Relaxed crystal structures

BaNi2Cu2Au2ZnSn2 (R-3m), relaxed in r2SCAN:
{"group": "R-3m", "cell": {"a": 4.214, "c": 37.075}, "sites": [["Ba", "3a", 0, 0, 0], ["Ni", "6c", 0, 0, 0.1846], ["Cu", "6c", 0, 0, 0.2511], ["Au", "6c", 0, 0, 0.3935], ["Zn", "3b", 0, 0, 0.5], ["Sn", "6c", 0, 0, 0.1155]]}

BaNi2Cu2Au2ZnSn2 (P-6m2), relaxed in r2SCAN:
{"group": "P-6m2", "cell": {"a": 5.517, "c": 20.717}, "sites": [["Zn", "3j", 0.5012, 0.4988, 0], ["Ba", "2g", 0, 0, 0.116], ["Au", "2h", "1/3", "2/3", 0.1048], ["Au", "2i", "2/3", "1/3", 0.1084], ["Cu", "6n", 0.4874, 0.5126, 0.213], ["Sn", "2g", 0, 0, 0.285], ["Sn", "2i", "2/3", "1/3", 0.3068], ["Sn", "2h", "1/3", "2/3", 0.3416], ["Ni", "6n", 0.8438, 0.1562, 0.3951], ["Ba", "1d", "1/3", "2/3", 0.5], ["Au", "1b", 0, 0, 0.5], ["Au", "1f", "2/3", "1/3", 0.5]]}

BaNi2Cu2Au2ZnSn2 (Cmmm), relaxed in r2SCAN:
{"group": "Cmmm", "cell": {"a": 6.524, "b": 7.726, "c": 16.101}, "sites": [["Cu", "4g", 0.201, 0, 0], ["Zn", "4i", 0, 0.2721, 0], ["Au", "4l", 0, 0.5, 0.1194], ["Ba", "4k", 0, 0, 0.1941], ["Au", "4l", 0, 0.5, 0.2867], ["Sn", "8m", 0.25, 0.25, 0.3725], ["Cu", "4k", 0, 0, 0.4087], ["Ni", "4h", 0.3003, 0, 0.5], ["Ni", "4j", 0, 0.2439, 0.5]]}

BaNi2Cu2Au2ZnSn2 (I4/mmm), relaxed in r2SCAN:
{"group": "I4/mmm", "cell": {"a": 4.949, "c": 93.798}, "sites": [["Cu", "2a", 0, 0, 0], ["Cu", "2b", 0, 0, 0.5], ["Cu", "4c", 0, 0.5, 0], ["Cu", "16m", 0.2501, 0.2501, 0.0196], ["Ni", "4e", 0, 0, 0.0395], ["Ni", "4e", 0, 0, 0.4603], ["Zn", "8g", 0, 0.5, 0.0393], ["Ni", "16m", 0.25, 0.25, 0.0584], ["Sn", "8g", 0, 0.5, 0.0785], ["Au", "4e", 0, 0, 0.4055], ["Ba", "4e", 0, 0, 0.109], ["Sn", "4e", 0, 0, 0.3765], ["Au", "8g", 0, 0.5, 0.1372], ["Sn", "4e", 0, 0, 0.1515], ["Ba", "4e", 0, 0, 0.3344], ["Au", "4e", 0, 0, 0.1808], ["Sn", "8g", 0, 0.5, 0.1955], ["Au", "4e", 0, 0, 0.2894], ["Ba", "4e", 0, 0, 0.2245], ["Zn", "4e", 0, 0, 0.2618], ["Au", "4d", 0, 0.5, 0.25]]}

BaNi2Cu2Au2ZnSn2 (Immm), relaxed in r2SCAN:
{"group": "Immm", "cell": {"a": 4.946, "b": 4.938, "c": 124.598}, "sites": [["Cu", "8n", 0.2467, 0.2512, 0], ["Ni", "4i", 0, 0, 0.0148], ["Cu", "4i", 0, 0, 0.4851], ["Zn", "4j", 0.5, 0, 0.0148], ["Cu", "4j", 0.5, 0, 0.4851], ["Cu", "16o", 0.2485, 0.2495, 0.0297], ["Ni", "4i", 0, 0, 0.0447], ["Ni", "4i", 0, 0, 0.4553], ["Zn", "4j", 0.5, 0, 0.0448], ["Zn", "4j", 0.5, 0, 0.4553], ["Ni", "16o", 0.2521, 0.2571, 0.059], ["Ni", "4i", 0, 0, 0.0722], ["Sn", "4j", 0.5, 0, 0.0746], ["Zn", "4j", 0.5, 0, 0.4263], ["Au", "4i", 0, 0, 0.4148], ["Ba", "4i", 0, 0, 0.0971], ["Sn", "4i", 0, 0, 0.3927], ["Au", "4j", 0.5, 0, 0.1181], ["Au", "4j", 0.5, 0, 0.382], ["Sn", "4i", 0, 0, 0.129], ["Ba", "4i", 0, 0, 0.3606], ["Au", "4i", 0, 0, 0.151], ["Sn", "4j", 0.5, 0, 0.162], ["Sn", "4j", 0.5, 0, 0.3378], ["Au", "4i", 0, 0, 0.3268], ["Ba", "4i", 0, 0, 0.1846], ["Sn", "4i", 0, 0, 0.3048], ["Au", "4j", 0.5, 0, 0.2061], ["Au", "4j", 0.5, 0, 0.294], ["Sn", "4i", 0, 0, 0.2168], ["Ba", "4i", 0, 0, 0.2726], ["Au", "4i", 0, 0, 0.239], ["Sn", "4j", 0.5, 0, 0.2499]]}

BaNi2Cu2Au2ZnSn2 (Imm2), relaxed in r2SCAN:
{"group": "Imm2", "cell": {"a": 4.931, "b": 124.734, "c": 4.947}, "sites": [["Cu", "4c", 0.2511, 0, 0.2467], ["Cu", "4c", 0.2511, 0, 0.7532], ["Ni", "4d", 0, 0.0148, -0.0001], ["Cu", "4d", 0, 0.4851, -0.0001], ["Zn", "4d", 0, 0.0148, 0.4999], ["Cu", "4d", 0, 0.4851, 0.4999], ["Cu", "8e", 0.2496, 0.0297, 0.2485], ["Cu", "8e", 0.2496, 0.0297, 0.7514], ["Ni", "4d", 0, 0.0447, 0], ["Ni", "4d", 0, 0.4553, -0.0002], ["Zn", "4d", 0, 0.0448, 0.4999], ["Zn", "4d", 0, 0.4553, 0.4999], ["Ni", "8e", 0.2569, 0.059, 0.252], ["Ni", "8e", 0.2569, 0.059, 0.7478], ["Ni", "4d", 0, 0.0722, -0.0001], ["Sn", "4d", 0, 0.0746, 0.4997], ["Zn", "4d", 0, 0.4262, 0.5009], ["Au", "4d", 0, 0.4146, 0.0105], ["Ba", "4d", 0, 0.097, 0.0029], ["Sn", "4d", 0, 0.3925, 0.9817], ["Au", "4d", 0, 0.1181, 0.5457], ["Au", "4d", 0, 0.3818, 0.4794], ["Sn", "4d", 0, 0.1289, 0.0426], ["Ba", "4d", 0, 0.3605, 0.0266], ["Au", "4d", 0, 0.151, 0.0289], ["Sn", "4d", 0, 0.1622, 0.5292], ["Sn", "4d", 0, 0.3379, 0.5298], ["Au", "4d", 0, 0.3267, 0.0292], ["Ba", "4d", 0, 0.1846, 0.0247], ["Sn", "4d", 0, 0.3046, 0.0421], ["Au", "4d", 0, 0.206, 0.479], ["Au", "4d", 0, 0.2938, 0.5436], ["Sn", "4d", 0, 0.2167, 0.9806], ["Ba", "4d", 0, 0.2726, -0.0018], ["Au", "4d", 0, 0.2389, -0.0054], ["Sn", "4d", 0, 0.25, 0.4941]]}

BaNi2Cu2Au2ZnSn2 (P21/m), relaxed in r2SCAN:
{"group": "P2_1/m", "cell": {"a": 8.224, "b": 4.193, "c": 21.708, "beta": 90.99}, "sites": [["Ba", "2e", 0.1413, 0.25, 0.0906], ["Ba", "2e", 0.6534, 0.25, 0.2029], ["Ni", "2e", 0.0102, 0.25, 0.5521], ["Ni", "2e", 0.3303, 0.25, 0.3645], ["Ni", "2e", 0.6567, 0.25, 0.3651], ["Ni", "2e", 0.9907, 0.25, 0.3679], ["Cu", "2e", 0.3405, 0.25, 0.5604], ["Cu", "2e", 0.4978, 0.25, 0.462], ["Cu", "2e", 0.6573, 0.25, 0.5587], ["Cu", "2e", 0.8426, 0.25, 0.6457], ["Au", "2e", 0.024, 0.25, 0.7948], ["Au", "2e", 0.1813, 0.25, 0.9081], ["Au", "2e", 0.5408, 0.25, 0.9122], ["Au", "2e", 0.6661, 0.25, 0.7959], ["Zn", "2e", 0.1703, 0.25, 0.4578], ["Zn", "2e", 0.8242, 0.25, 0.4613], ["Sn", "2e", 0.152, 0.25, 0.2652], ["Sn", "2e", 0.1603, 0.25, 0.6691], ["Sn", "2e", 0.5239, 0.25, 0.6743], ["Sn", "2e", 0.6519, 0.25, 0.032]]}
